Relaxed surfaces of CoS (P4/nmm)

Miller indices refer to the conventional cell with roughly a = 3.6 Å, c = 5.0 Å. A slab's termination, or an adsorbate's site, needn't be the most stable one. Unless it was free, the lattice is the bulk crystal's, which may come from another functional.

A (001) slab (6 Co and 6 S atoms, net moment 3.4 μB), relaxed in r2SCAN+rVV10:
12
Lattice="3.6084 0 0 0 3.6084 0 0 0 26.0138" pbc="T T F"
S 0.902 0.902 6.967
Co 2.706 0.902 8.151
Co 0.902 2.706 8.151
S 2.706 2.706 9.335
S 0.902 0.902 11.824
Co 2.706 0.902 13.007
Co 0.902 2.706 13.007
S 2.706 2.706 14.19
S 0.902 0.902 16.678
Co 2.706 0.902 17.863
Co 0.902 2.706 17.863
S 2.706 2.706 19.047
